Relaxed surfaces of TiZnSb (P4/nmm)

Miller indices refer to the conventional cell with roughly a = 4.2 Å, c = 6.4 Å. A slab's termination, or an adsorbate's site, needn't be the most stable one. Unless it was free, the lattice is the bulk crystal's, which may come from another functional.

A (001) slab (4 Sb, 4 Ti and 4 Zn atoms, net moment 1 μB), relaxed in r2SCAN:
12
Lattice="4.1646 0 0 0 4.1646 0 0 0 25.245" pbc="T T F"
Sb 3.123 3.123 7.212
Zn 1.041 1.041 7.564
Ti 3.123 1.041 9.318
Ti 1.041 3.123 9.318
Zn 3.123 3.123 11.219
Sb 1.041 1.041 11.301
Sb 3.123 3.123 13.943
Zn 1.041 1.041 14.026
Ti 3.123 1.041 15.927
Ti 1.041 3.123 15.927
Zn 3.123 3.123 17.681
Sb 1.041 1.041 18.033

A (001) slab with H added as an adsorbate (1 H, 16 Sb, 16 Ti and 16 Zn atoms, net moment 5.7 μB), relaxed in r2SCAN with the first 24 atoms held:
49
Lattice="8.3293 0 0 0 8.3293 0 0 0 25.245" pbc="T T F"
Sb 3.123 3.123 5.963
Sb 7.288 3.123 5.963
Sb 3.123 7.288 5.963
Sb 7.288 7.288 5.963
Zn 1.041 1.041 6.315
Zn 5.206 1.041 6.315
Zn 1.041 5.206 6.315
Zn 5.206 5.206 6.315
Ti 3.123 1.041 8.069
Ti 7.288 1.041 8.069
Ti 1.041 3.123 8.069
Ti 5.206 3.123 8.069
Ti 3.123 5.206 8.069
Ti 7.288 5.206 8.069
Ti 1.041 7.288 8.069
Ti 5.206 7.288 8.069
Zn 3.123 3.123 9.969
Zn 7.288 3.123 9.969
Zn 3.123 7.288 9.969
Zn 7.288 7.288 9.969
Sb 1.041 1.041 10.052
Sb 5.206 1.041 10.052
Sb 1.041 5.206 10.052
Sb 5.206 5.206 10.052
Sb 3.123 3.123 12.722
Sb 7.288 3.123 12.703
Sb 3.123 7.288 12.703
Sb 7.288 7.288 12.679
Zn 1.05 1.05 12.763
Zn 5.197 1.05 12.763
Zn 1.05 5.197 12.763
Zn 5.197 5.197 12.763
Ti 7.288 1.033 14.645
Ti 7.288 5.214 14.645
Ti 1.033 7.288 14.645
Ti 5.214 7.288 14.645
Ti 3.123 1.059 14.705
Ti 1.059 3.123 14.705
Ti 5.188 3.123 14.705
Ti 3.123 5.188 14.705
Zn 7.288 3.123 16.428
Zn 3.123 7.288 16.428
Zn 7.288 7.288 16.413
Sb 1.018 1.018 16.74
Sb 5.229 1.018 16.74
Sb 1.018 5.229 16.74
Sb 5.229 5.229 16.74
Zn 3.123 3.123 16.812
H 3.123 3.123 18.363

A (001) slab with H added as an adsorbate (1 H, 16 Sb, 16 Ti and 16 Zn atoms, net moment 3.7 μB), relaxed in r2SCAN with the first 24 atoms held:
49
Lattice="8.3293 0 0 0 8.3293 0 0 0 25.245" pbc="T T F"
Sb 3.123 3.123 5.963
Sb 7.288 3.123 5.963
Sb 3.123 7.288 5.963
Sb 7.288 7.288 5.963
Zn 1.041 1.041 6.315
Zn 5.206 1.041 6.315
Zn 1.041 5.206 6.315
Zn 5.206 5.206 6.315
Ti 3.123 1.041 8.069
Ti 7.288 1.041 8.069
Ti 1.041 3.123 8.069
Ti 5.206 3.123 8.069
Ti 3.123 5.206 8.069
Ti 7.288 5.206 8.069
Ti 1.041 7.288 8.069
Ti 5.206 7.288 8.069
Zn 3.123 3.123 9.969
Zn 7.288 3.123 9.969
Zn 3.123 7.288 9.969
Zn 7.288 7.288 9.969
Sb 1.041 1.041 10.052
Sb 5.206 1.041 10.052
Sb 1.041 5.206 10.052
Sb 5.206 5.206 10.052
Sb 3.116 3.116 12.69
Sb 7.296 3.116 12.69
Sb 3.116 7.296 12.69
Sb 7.296 7.296 12.69
Zn 1.041 1.041 12.817
Zn 5.206 1.041 12.769
Zn 1.041 5.206 12.769
Zn 5.206 5.206 12.774
Ti 3.155 1.041 14.697
Ti 7.256 1.041 14.697
Ti 5.206 3.123 14.666
Ti 1.041 3.155 14.697
Ti 3.123 5.206 14.666
Ti 7.288 5.206 14.666
Ti 1.041 7.256 14.697
Ti 5.206 7.288 14.666
Zn 3.166 3.166 16.408
Zn 7.246 3.166 16.408
Zn 3.166 7.246 16.408
Zn 7.246 7.246 16.408
Sb 1.041 1.041 16.59
Sb 5.206 1.041 16.823
Sb 1.041 5.206 16.823
Sb 5.206 5.206 16.798
H 1.041 1.041 18.301

A (001) slab with CH3 added as an adsorbate (1 C, 3 H, 16 Sb, 16 Ti and 16 Zn atoms, net moment 4.8 μB), relaxed in r2SCAN with the first 24 atoms held:
52
Lattice="8.3293 0 0 0 8.3293 0 0 0 25.245" pbc="T T F"
Sb 3.123 3.123 5.963
Sb 7.288 3.123 5.963
Sb 3.123 7.288 5.963
Sb 7.288 7.288 5.963
Zn 1.041 1.041 6.315
Zn 5.206 1.041 6.315
Zn 1.041 5.206 6.315
Zn 5.206 5.206 6.315
Ti 3.123 1.041 8.069
Ti 7.288 1.041 8.069
Ti 1.041 3.123 8.069
Ti 5.206 3.123 8.069
Ti 3.123 5.206 8.069
Ti 7.288 5.206 8.069
Ti 1.041 7.288 8.069
Ti 5.206 7.288 8.069
Zn 3.123 3.123 9.969
Zn 7.288 3.123 9.969
Zn 3.123 7.288 9.969
Zn 7.288 7.288 9.969
Sb 1.041 1.041 10.052
Sb 5.206 1.041 10.052
Sb 1.041 5.206 10.052
Sb 5.206 5.206 10.052
Sb 3.114 3.123 12.705
Sb 7.278 3.123 12.725
Sb 3.113 7.288 12.677
Sb 7.277 7.288 12.705
Zn 1.02 1.051 12.763
Zn 5.205 1.051 12.764
Zn 1.02 5.196 12.763
Zn 5.205 5.196 12.764
Ti 3.113 1.033 14.64
Ti 3.113 5.214 14.64
Ti 1.038 7.288 14.64
Ti 5.187 7.288 14.641
Ti 7.277 1.062 14.711
Ti 1.011 3.123 14.709
Ti 5.217 3.123 14.711
Ti 7.277 5.185 14.711
Zn 3.111 3.123 16.424
Zn 3.11 7.288 16.407
Zn 7.277 7.288 16.426
Sb 1.061 1.008 16.733
Sb 5.162 1.01 16.733
Sb 1.061 5.239 16.733
Sb 5.162 5.237 16.733
Zn 7.282 3.123 16.899
C 7.357 3.123 18.891
H 0.06 3.123 19.24
H 6.863 2.24 19.296
H 6.863 4.007 19.296

A (001) slab with CH3 added as an adsorbate (1 C, 3 H, 16 Sb, 16 Ti and 16 Zn atoms, net moment 3.7 μB), relaxed in r2SCAN with the first 24 atoms held:
52
Lattice="8.3293 0 0 0 8.3293 0 0 0 25.245" pbc="T T F"
Sb 3.123 3.123 5.963
Sb 7.288 3.123 5.963
Sb 3.123 7.288 5.963
Sb 7.288 7.288 5.963
Zn 1.041 1.041 6.315
Zn 5.206 1.041 6.315
Zn 1.041 5.206 6.315
Zn 5.206 5.206 6.315
Ti 3.123 1.041 8.069
Ti 7.288 1.041 8.069
Ti 1.041 3.123 8.069
Ti 5.206 3.123 8.069
Ti 3.123 5.206 8.069
Ti 7.288 5.206 8.069
Ti 1.041 7.288 8.069
Ti 5.206 7.288 8.069
Zn 3.123 3.123 9.969
Zn 7.288 3.123 9.969
Zn 3.123 7.288 9.969
Zn 7.288 7.288 9.969
Sb 1.041 1.041 10.052
Sb 5.206 1.041 10.052
Sb 1.041 5.206 10.052
Sb 5.206 5.206 10.052
Sb 3.117 3.13 12.69
Sb 7.298 3.13 12.69
Sb 3.117 7.278 12.691
Sb 7.299 7.278 12.691
Zn 1.043 1.038 12.771
Zn 5.208 1.04 12.772
Zn 1.043 5.204 12.814
Zn 5.208 5.203 12.771
Ti 3.126 1.039 14.664
Ti 7.29 1.039 14.663
Ti 1.043 3.091 14.699
Ti 5.208 3.121 14.663
Ti 3.156 5.203 14.701
Ti 7.261 5.203 14.701
Ti 1.043 7.314 14.703
Ti 5.208 7.286 14.664
Zn 3.166 3.082 16.401
Zn 7.251 3.082 16.402
Zn 3.167 7.327 16.401
Zn 7.25 7.327 16.401
Sb 1.045 5.201 16.603
Sb 1.044 1.04 16.826
Sb 5.208 1.039 16.795
Sb 5.209 5.204 16.826
C 1.054 5.165 18.785
H 0.992 4.127 19.107
H 1.98 5.615 19.135
H 0.195 5.726 19.146

A (001) slab (16 Sb, 16 Ti and 16 Zn atoms, net moment 3.9 μB), relaxed in r2SCAN with the first 24 atoms held:
48
Lattice="8.3293 0 0 0 8.3293 0 0 0 25.245" pbc="T T F"
Sb 3.123 3.123 5.963
Sb 7.288 3.123 5.963
Sb 3.123 7.288 5.963
Sb 7.288 7.288 5.963
Zn 1.041 1.041 6.315
Zn 5.206 1.041 6.315
Zn 1.041 5.206 6.315
Zn 5.206 5.206 6.315
Ti 3.123 1.041 8.069
Ti 7.288 1.041 8.069
Ti 1.041 3.123 8.069
Ti 5.206 3.123 8.069
Ti 3.123 5.206 8.069
Ti 7.288 5.206 8.069
Ti 1.041 7.288 8.069
Ti 5.206 7.288 8.069
Zn 3.123 3.123 9.969
Zn 7.288 3.123 9.969
Zn 3.123 7.288 9.969
Zn 7.288 7.288 9.969
Sb 1.041 1.041 10.052
Sb 5.206 1.041 10.052
Sb 1.041 5.206 10.052
Sb 5.206 5.206 10.052
Sb 3.131 3.123 12.69
Sb 7.296 3.123 12.691
Sb 3.131 7.288 12.691
Sb 7.296 7.288 12.69
Zn 1.049 1.041 12.772
Zn 5.214 1.041 12.772
Zn 1.049 5.206 12.772
Zn 5.214 5.206 12.772
Ti 3.132 1.042 14.672
Ti 7.297 1.04 14.671
Ti 1.051 3.123 14.671
Ti 5.214 3.123 14.671
Ti 3.132 5.205 14.672
Ti 7.297 5.207 14.671
Ti 1.049 7.288 14.672
Ti 5.215 7.288 14.672
Zn 3.133 3.123 16.422
Zn 7.296 3.123 16.413
Zn 3.133 7.288 16.422
Zn 7.296 7.288 16.423
Sb 1.05 1.041 16.773
Sb 5.215 1.041 16.772
Sb 1.05 5.206 16.773
Sb 5.215 5.206 16.772
